Relaxed structures: R-3m RbSmO2(10-14) on P-4m2 Ga2AsP(112) [zincblende (110)]

3 cells of RbSmO2(10-14) on 2 of Ga2AsP(112), with [20-2-1] along [11-1]; the film is strained by +3.3% and +1.9% in the plane and −1.2% along its normal. The learned potential PET-MAD placed the film on the substrate, for up to three pairs of terminations. DFT then relaxed up to 6 Å on each side of the interface, with the rest of the substrate held and the rest of the film rigid, and the same atoms of each slab alone.

The interface (24 As, 48 Ga, 42 O, 24 P, 21 Rb and 21 Sm atoms), relaxed in r2SCAN+rVV10:
180
Lattice="0 7.8446 0 -11.0655 0 0 0 0 53.76" pbc="T T F"
As -8.109 5.832 6.748
As -2.576 5.832 6.748
P -8.148 1.844 6.869
P -2.615 1.844 6.869
Ga -9.244 3.817 7.423
Ga -3.711 3.817 7.423
Ga -9.33 7.78 7.46
Ga -3.797 7.78 7.46
Ga -6.902 1.84 8.888
Ga -1.369 1.84 8.888
Ga -6.939 5.849 8.925
Ga -1.406 5.849 8.925
As -5.54 3.853 8.978
As -0.007 3.853 8.978
P -5.535 7.756 9.018
P -0.003 7.756 9.018
As -8.27 1.891 10.932
As -2.737 1.891 10.932
P -8.279 5.8 10.925
P -2.746 5.8 10.925
Ga -9.654 7.736 10.939
Ga -4.122 7.736 10.939
Ga -9.678 3.877 10.984
Ga -4.145 3.877 10.984
Ga -6.916 1.915 12.938
Ga -1.383 1.915 12.938
P -5.533 3.842 12.904
P 0 3.842 12.904
Ga -6.916 5.769 12.869
Ga -1.383 5.769 12.869
As -5.533 7.764 12.904
As 0 7.764 12.904
Ga -9.682 3.817 14.83
Ga -4.15 3.817 14.83
P -8.299 1.891 14.865
P -2.766 1.891 14.865
As -8.299 5.813 14.865
As -2.766 5.813 14.865
Ga -9.682 7.809 14.899
Ga -4.15 7.809 14.899
Ga -6.916 1.866 16.791
Ga -1.383 1.866 16.791
As -5.533 3.862 16.826
As 0 3.862 16.826
P -5.533 7.784 16.826
P 0 7.784 16.826
Ga -6.916 5.858 16.86
Ga -1.383 5.858 16.86
As -8.299 1.911 18.787
As -2.766 1.911 18.787
Ga -9.682 3.907 18.821
Ga -4.15 3.907 18.821
P -8.299 5.833 18.787
P -2.766 5.833 18.787
Ga -9.682 7.76 18.753
Ga -4.15 7.76 18.753
P -5.533 3.882 20.748
P 0 3.882 20.748
Ga -6.916 5.809 20.714
Ga -1.383 5.809 20.714
As -5.533 7.804 20.748
As 0 7.804 20.748
Ga -6.916 1.956 20.782
Ga -1.383 1.956 20.782
Ga -9.682 0.004 22.744
Ga -4.15 0.004 22.744
P -8.299 1.931 22.709
P -2.766 1.931 22.709
Ga -9.682 3.858 22.675
Ga -4.15 3.858 22.675
As -8.299 5.853 22.709
As -2.766 5.853 22.709
As -5.564 3.878 24.635
Ga -1.3 5.891 24.641
P -5.569 7.833 24.648
P -11.027 0.003 24.687
Ga -6.982 1.901 24.724
Ga -1.386 1.899 24.664
As -11.022 3.863 24.68
Ga -6.923 5.888 24.685
P -2.791 5.88 26.472
Ga -4.146 7.816 26.518
Ga -4.11 3.923 26.558
P -8.397 5.864 26.601
Ga -9.695 0.035 26.674
As -2.752 1.933 26.694
Ga -9.694 3.834 26.734
As -8.174 1.926 26.912
Ga -6.574 5.834 27.997
Ga -1.117 5.845 28.05
P -0.029 3.902 28.631
P -5.312 4.014 28.552
As -5.236 7.662 28.674
As -11.017 7.813 28.726
Ga -1.476 1.982 28.812
Ga -6.375 1.967 28.865
O -2.264 1.895 30.549
Rb -8.408 4.319 30.686
O -6.526 2 30.759
Rb -4.298 4.842 31.395
Sm -4.254 0.557 31.489
Sm -8.105 0.503 31.603
Sm -0.494 0.609 31.625
Rb -0.7 4.736 31.573
O -9.814 2.001 31.665
O -9.88 6.861 31.916
O -6.046 7.039 31.893
O -2.536 7.012 31.883
O -4.276 0.696 33.787
O -7.978 0.528 33.867
O -0.647 0.559 33.927
Rb -6.253 3.039 33.948
Rb -9.8 2.956 34.148
Sm -6.157 6.849 34.148
Rb -2.461 3.017 34.168
Sm -9.832 6.806 34.191
Sm -2.469 6.903 34.181
O -7.974 5.343 34.43
O -4.298 5.341 34.396
O -0.653 5.336 34.41
O -9.842 6.752 36.52
O -6.153 6.752 36.52
O -2.465 6.752 36.52
Rb -7.998 1.272 36.754
Rb -4.309 1.272 36.754
Rb -0.621 1.272 36.754
Sm -7.997 5.194 36.754
Sm -4.309 5.194 36.754
Sm -0.62 5.194 36.754
O -9.841 3.637 36.987
O -6.153 3.637 36.987
O -2.465 3.637 36.987
O -7.997 5.064 39.1
O -4.309 5.064 39.1
O -0.62 5.064 39.1
Sm -9.842 3.506 39.334
Sm -6.153 3.506 39.334
Sm -2.465 3.506 39.334
Rb -9.842 7.429 39.334
Rb -6.153 7.429 39.334
Rb -2.465 7.429 39.334
O -7.997 1.95 39.568
O -4.309 1.95 39.568
O -0.62 1.95 39.568
O -9.842 3.376 41.68
O -6.153 3.376 41.68
O -2.465 3.376 41.68
Sm -7.997 1.819 41.914
Sm -4.309 1.819 41.914
Sm -0.62 1.819 41.914
Rb -7.998 5.741 41.914
Rb -4.309 5.741 41.914
Rb -0.621 5.741 41.914
O -9.841 0.262 42.148
O -6.153 0.262 42.148
O -2.465 0.262 42.148
O -7.998 1.704 44.173
O -4.31 1.704 44.173
O -0.621 1.704 44.173
Sm -9.843 0.235 44.437
Sm -6.155 0.235 44.437
Sm -2.466 0.235 44.437
Rb -9.839 4.039 44.419
Rb -6.15 4.039 44.419
Rb -2.462 4.039 44.419
O -7.997 6.574 44.627
O -4.309 6.574 44.627
O -0.62 6.574 44.627
O -9.845 0.075 46.674
O -6.157 0.075 46.674
O -2.468 0.075 46.674
Sm -7.996 6.324 46.761
Sm -4.308 6.324 46.761
Sm -0.619 6.324 46.761
O -9.845 4.996 46.98
O -6.157 4.996 46.98
O -2.468 4.996 46.98
Rb -7.994 2.368 47.209
Rb -4.306 2.368 47.209
Rb -0.617 2.368 47.209

The strained slab of R-3m RbSmO2(10-14) alone (42 O, 21 Rb and 21 Sm atoms), relaxed in r2SCAN+rVV10:
84
Lattice="0 7.8446 0 -11.0655 0 0 0 0 28.8" pbc="T T F"
Rb -7.957 4.789 6.453
Rb -4.268 4.789 6.453
Rb -0.58 4.789 6.454
O -9.802 2.287 6.638
O -6.113 2.287 6.638
O -2.425 2.287 6.638
Sm -7.958 0.888 6.817
Sm -4.269 0.888 6.817
Sm -0.581 0.888 6.817
O -9.802 7.123 6.908
O -6.114 7.123 6.908
O -2.425 7.123 6.908
O -7.958 0.652 9.028
O -4.269 0.652 9.028
O -0.581 0.652 9.028
Sm -9.802 6.916 9.219
Sm -6.114 6.915 9.219
Sm -2.425 6.916 9.219
Rb -9.802 3.082 9.266
Rb -6.114 3.082 9.266
Rb -2.425 3.082 9.266
O -7.958 5.417 9.449
O -4.269 5.417 9.45
O -0.581 5.417 9.45
O -9.802 6.845 11.587
O -6.114 6.845 11.587
O -2.425 6.845 11.587
Rb -7.958 1.366 11.821
Rb -4.269 1.366 11.821
Rb -0.581 1.366 11.821
Sm -7.958 5.288 11.821
Sm -4.269 5.288 11.821
Sm -0.581 5.288 11.821
O -9.802 3.731 12.054
O -6.113 3.731 12.054
O -2.425 3.731 12.054
O -7.958 5.158 14.167
O -4.269 5.158 14.167
O -0.581 5.158 14.167
Sm -9.802 3.6 14.401
Sm -6.113 3.6 14.401
Sm -2.425 3.6 14.401
Rb -9.802 7.523 14.401
Rb -6.114 7.523 14.401
Rb -2.425 7.523 14.401
O -7.957 2.043 14.635
O -4.269 2.043 14.635
O -0.581 2.043 14.635
O -9.802 3.47 16.747
O -6.114 3.47 16.747
O -2.425 3.47 16.747
Sm -7.958 1.913 16.981
Sm -4.269 1.913 16.981
Sm -0.581 1.913 16.981
Rb -7.958 5.835 16.981
Rb -4.269 5.835 16.981
Rb -0.581 5.835 16.981
O -9.802 0.356 17.215
O -6.113 0.356 17.215
O -2.425 0.356 17.215
O -7.959 1.798 19.24
O -4.27 1.798 19.24
O -0.582 1.798 19.24
Sm -9.803 0.329 19.504
Sm -6.115 0.329 19.504
Sm -2.426 0.329 19.504
Rb -9.799 4.133 19.486
Rb -6.111 4.133 19.486
Rb -2.422 4.133 19.486
O -7.957 6.668 19.693
O -4.269 6.668 19.693
O -0.58 6.668 19.693
O -9.805 0.169 21.741
O -6.117 0.169 21.741
O -2.428 0.169 21.741
Sm -7.956 6.418 21.828
Sm -4.268 6.418 21.828
Sm -0.579 6.418 21.828
O -9.806 5.09 22.047
O -6.117 5.09 22.047
O -2.429 5.09 22.047
Rb -7.954 2.461 22.276
Rb -4.266 2.461 22.276
Rb -0.578 2.461 22.276
